Relaxed structures: P63/mmc Zr2InN(0001) on Im-3m W(111)

7 cells of Zr2InN(0001) on 4 of W(111), with [41-50] along [10-1]; the film is strained by +2.8% and +2.8% in the plane and −2.2% along its normal. The learned potential PET-MAD placed the film on the substrate, for up to three pairs of terminations. DFT then relaxed up to 6 Å on each side of the interface, with the rest of the substrate held and the rest of the film rigid, and the same atoms of each slab alone.

The interface (14 In, 14 N, 52 W and 28 Zr atoms), relaxed in r2SCAN+rVV10:
108
Lattice="8.9346 0 0 -4.4673 7.7376 0 0 0 38.4" pbc="T T F"
W -2.229 3.865 6.793
W 2.238 3.865 6.793
W -4.463 7.734 6.793
W 0.005 7.734 6.793
W 2.24 1.286 7.524
W 6.708 1.286 7.524
W 0.007 5.154 7.524
W 4.474 5.154 7.524
W 0.004 2.573 8.311
W 4.471 2.573 8.311
W -2.229 6.442 8.311
W 2.238 6.442 8.311
W -2.23 3.867 9.281
W 2.238 3.867 9.281
W -4.463 7.735 9.281
W 0.004 7.735 9.281
W 2.237 1.288 10.197
W 6.704 1.288 10.197
W 0.003 5.157 10.197
W 4.47 5.157 10.197
W 0.002 2.579 11.107
W 4.469 2.579 11.107
W -2.232 6.447 11.107
W 2.235 6.447 11.107
W 0 0 12.03
W 4.467 0 12.03
W -2.234 3.869 12.03
W 2.234 3.869 12.03
W 6.703 1.29 12.95
W 2.239 1.283 12.958
W 0.002 5.152 12.957
W 4.472 5.155 12.954
W 2.235 6.445 13.85
W 0.004 2.576 13.857
W 4.457 2.578 13.853
W -2.232 6.454 13.862
W 0.002 0.002 14.736
W 2.233 3.865 14.742
W 6.699 3.87 14.732
W 0 7.728 14.731
W 6.703 1.283 15.692
W 0.004 5.143 15.726
W 4.479 5.167 15.711
W 2.241 1.279 15.763
W -0.011 2.603 16.636
W 4.461 2.553 16.614
W 2.256 6.442 16.635
W -2.248 6.446 16.656
W 6.639 3.852 17.212
W -0.018 0.087 17.274
W 2.285 3.855 17.286
W -0.005 7.683 17.257
Zr 6.314 0.701 19.259
Zr 4.268 6.062 19.345
Zr 1.049 5.14 19.388
Zr 0.502 1.806 19.516
Zr 3.739 2.808 19.523
Zr -1.52 7.283 19.543
Zr -2.065 3.967 19.817
N 2.39 6.551 20.647
N 4.307 0.972 20.788
N 7.529 2.052 20.756
N 1.784 3.278 20.801
N 4.886 4.332 20.792
N -0.791 5.523 20.775
N -3.43 7.644 20.792
Zr 8.101 0.267 21.892
Zr 2.367 1.402 21.941
Zr 3.018 4.708 21.907
Zr 0.494 6.925 21.901
Zr 5.568 2.436 21.957
Zr -0.138 3.614 21.963
Zr -2.763 5.843 21.968
In 6.211 0.651 24.369
In 0.467 1.757 24.369
In 3.658 2.862 24.369
In -2.085 3.967 24.369
In 1.105 5.073 24.369
In 4.296 6.178 24.369
In -1.447 7.284 24.369
Zr 8.125 0.279 26.796
Zr 2.381 1.385 26.796
Zr 5.572 2.49 26.796
Zr -0.171 3.596 26.796
Zr 3.019 4.701 26.796
Zr -2.724 5.806 26.796
Zr 0.467 6.912 26.796
N 4.297 1.017 28.02
N 7.488 2.123 28.02
N 1.744 3.228 28.02
N 4.935 4.333 28.02
N -0.809 5.439 28.02
N 2.382 6.544 28.02
N -3.361 7.649 28.02
Zr 6.212 0.646 29.204
Zr 0.468 1.751 29.204
Zr 3.659 2.857 29.204
Zr -2.085 3.962 29.204
Zr 1.106 5.067 29.204
Zr 4.297 6.173 29.204
Zr -1.446 7.278 29.204
In 8.141 0.275 31.66
In 2.398 1.38 31.66
In 5.589 2.486 31.66
In -0.155 3.591 31.66
In 3.036 4.696 31.66
In -2.708 5.802 31.66
In 0.483 6.907 31.66

The strained slab of P63/mmc Zr2InN(0001) alone (14 In, 14 N and 28 Zr atoms), relaxed in r2SCAN+rVV10:
56
Lattice="8.9346 0 0 -4.4673 7.7376 0 0 0 25.6" pbc="T T F"
Zr 6.195 0.62 6.757
Zr 0.451 1.726 6.757
Zr 3.642 2.831 6.757
Zr -2.102 3.936 6.757
Zr 1.089 5.042 6.757
Zr 4.28 6.147 6.757
Zr -1.464 7.253 6.757
N 4.274 1.001 7.963
N 7.465 2.107 7.963
N 1.721 3.212 7.963
N 4.912 4.317 7.963
N -0.832 5.423 7.963
N 2.359 6.528 7.963
N -3.384 7.633 7.963
Zr 8.102 0.266 9.14
Zr 2.358 1.371 9.14
Zr 5.549 2.477 9.14
Zr -0.194 3.582 9.14
Zr 2.997 4.687 9.14
Zr -2.747 5.793 9.14
Zr 0.444 6.898 9.14
In 6.192 0.639 11.582
In 0.448 1.745 11.582
In 3.639 2.85 11.582
In -2.105 3.955 11.582
In 1.086 5.061 11.582
In 4.277 6.166 11.582
In -1.466 7.271 11.582
Zr 8.106 0.267 14.008
Zr 2.362 1.373 14.008
Zr 5.553 2.478 14.008
Zr -0.191 3.583 14.008
Zr 3 4.689 14.008
Zr -2.743 5.794 14.008
Zr 0.448 6.899 14.008
N 4.278 1.005 15.232
N 7.469 2.11 15.232
N 1.725 3.216 15.232
N 4.916 4.321 15.232
N -0.828 5.426 15.232
N 2.363 6.532 15.232
N -3.381 7.637 15.232
Zr 6.192 0.634 16.416
Zr 0.449 1.739 16.416
Zr 3.64 2.844 16.416
Zr -2.104 3.95 16.416
Zr 1.087 5.055 16.416
Zr 4.278 6.16 16.416
Zr -1.466 7.266 16.416
In 8.122 0.263 18.872
In 2.378 1.368 18.872
In 5.569 2.473 18.872
In -0.174 3.579 18.872
In 3.017 4.684 18.872
In -2.727 5.789 18.872
In 0.464 6.895 18.872

The interface (14 In, 14 N, 52 W and 28 Zr atoms), relaxed in r2SCAN+rVV10:
108
Lattice="8.9346 0 0 -4.4673 7.7376 0 0 0 38.4" pbc="T T F"
W -2.229 3.865 6.99
W 2.238 3.865 6.99
W -4.463 7.734 6.99
W 0.005 7.734 6.99
W 2.24 1.286 7.72
W 6.708 1.286 7.72
W 0.007 5.154 7.72
W 4.474 5.154 7.72
W 0.004 2.573 8.508
W 4.471 2.573 8.508
W -2.229 6.442 8.508
W 2.238 6.442 8.508
W -2.23 3.867 9.477
W 2.238 3.867 9.477
W -4.463 7.735 9.477
W 0.004 7.735 9.477
W 2.237 1.288 10.393
W 6.704 1.288 10.393
W 0.003 5.157 10.393
W 4.47 5.157 10.393
W 0.002 2.579 11.303
W 4.469 2.579 11.303
W -2.232 6.447 11.303
W 2.235 6.447 11.303
W 0 0 12.226
W 4.467 0 12.226
W -2.234 3.869 12.226
W 2.234 3.869 12.226
W 6.703 1.286 13.148
W 0.003 5.158 13.149
W 4.467 5.157 13.15
W 2.235 1.29 13.162
W -0.002 2.58 14.046
W 4.465 2.577 14.043
W 2.231 6.448 14.034
W -2.237 6.453 14.046
W -2.234 3.869 14.947
W 8.933 0.001 14.982
W 2.235 3.868 14.985
W -0.001 7.735 14.983
W 2.234 1.286 15.886
W 6.698 1.297 15.886
W -0.002 5.143 15.892
W 4.485 5.155 15.889
W 2.231 6.451 16.724
W 0.013 2.573 16.788
W 4.448 2.567 16.791
W -2.234 6.468 16.79
W 6.7 3.866 17.46
W 2.249 3.893 17.567
W 0.006 7.711 17.571
W 4.441 7.722 17.574
In 6.768 1.551 19.081
In 4.688 4.969 19.111
In -0.279 5.067 19.111
In 3.754 2.119 19.483
In 0.759 2.183 19.478
In 2.234 6.442 19.48
In -2.274 7.314 19.479
Zr 8.038 0.255 21.697
Zr 2.887 4.564 21.731
Zr 0.262 6.869 21.699
Zr 5.48 2.439 21.835
Zr -0.337 3.561 21.849
Zr 2.242 1.313 21.902
Zr -2.879 5.698 21.852
N 6.103 0.551 22.962
N -2.217 3.902 23.041
N 0.978 5.049 22.966
N 4.117 6.108 22.973
N 0.315 1.688 23.059
N 3.533 2.796 23.058
N -1.58 7.194 23.061
Zr 4.162 0.956 24.198
Zr 7.353 2.061 24.198
Zr 1.609 3.167 24.198
Zr 4.8 4.272 24.198
Zr -0.943 5.378 24.198
Zr 2.248 6.483 24.198
Zr -3.496 7.588 24.198
In 7.989 0.219 26.623
In 2.246 1.324 26.623
In 5.437 2.43 26.623
In -0.307 3.535 26.623
In 2.884 4.64 26.623
In -2.86 5.746 26.623
In 0.331 6.851 26.623
Zr 4.165 0.956 29.062
Zr 7.356 2.061 29.062
Zr 1.612 3.167 29.062
Zr 4.803 4.272 29.062
Zr -0.941 5.377 29.062
Zr 2.25 6.483 29.062
Zr -3.493 7.588 29.062
N 6.079 0.588 30.215
N 0.336 1.693 30.215
N 3.527 2.798 30.215
N -2.217 3.904 30.215
N 0.974 5.009 30.215
N 4.165 6.114 30.215
N -1.579 7.22 30.215
Zr 7.995 0.218 31.477
Zr 2.251 1.324 31.477
Zr 5.442 2.429 31.477
Zr -0.302 3.534 31.477
Zr 2.889 4.64 31.477
Zr -2.854 5.745 31.477
Zr 0.337 6.85 31.477

The strained slab of P63/mmc Zr2InN(0001) alone (14 In, 14 N and 28 Zr atoms), relaxed in r2SCAN+rVV10:
56
Lattice="8.9346 0 0 -4.4673 7.7376 0 0 0 25.6" pbc="T T F"
In 4.182 0.918 6.762
In 7.373 2.023 6.762
In 1.63 3.128 6.762
In 4.821 4.234 6.762
In -0.923 5.339 6.762
In 2.268 6.444 6.762
In -3.476 7.55 6.762
Zr 7.97 0.195 9.206
Zr 2.226 1.301 9.206
Zr 5.417 2.406 9.206
Zr -0.326 3.512 9.206
Zr 2.864 4.617 9.206
Zr -2.879 5.722 9.206
Zr 0.312 6.828 9.206
N 6.059 0.568 10.419
N 0.315 1.673 10.419
N 3.506 2.779 10.419
N -2.237 3.884 10.419
N 0.954 4.989 10.419
N 4.144 6.095 10.419
N -1.599 7.2 10.419
Zr 4.151 0.945 11.592
Zr 7.342 2.05 11.592
Zr 1.599 3.156 11.592
Zr 4.789 4.261 11.592
Zr -0.954 5.367 11.592
Zr 2.237 6.472 11.592
Zr -3.507 7.577 11.592
In 7.978 0.208 14.017
In 2.235 1.313 14.017
In 5.426 2.419 14.017
In -0.318 3.524 14.017
In 2.873 4.63 14.017
In -2.871 5.735 14.017
In 0.32 6.84 14.017
Zr 4.154 0.945 16.456
Zr 7.345 2.05 16.456
Zr 1.601 3.156 16.456
Zr 4.792 4.261 16.456
Zr -0.951 5.366 16.456
Zr 2.239 6.472 16.456
Zr -3.504 7.577 16.456
N 6.068 0.577 17.608
N 0.325 1.682 17.608
N 3.516 2.787 17.608
N -2.228 3.893 17.608
N 0.963 4.998 17.608
N 4.154 6.104 17.608
N -1.59 7.209 17.608
Zr 7.984 0.207 18.87
Zr 2.24 1.313 18.87
Zr 5.431 2.418 18.87
Zr -0.313 3.523 18.87
Zr 2.878 4.629 18.87
Zr -2.865 5.734 18.87
Zr 0.326 6.839 18.87
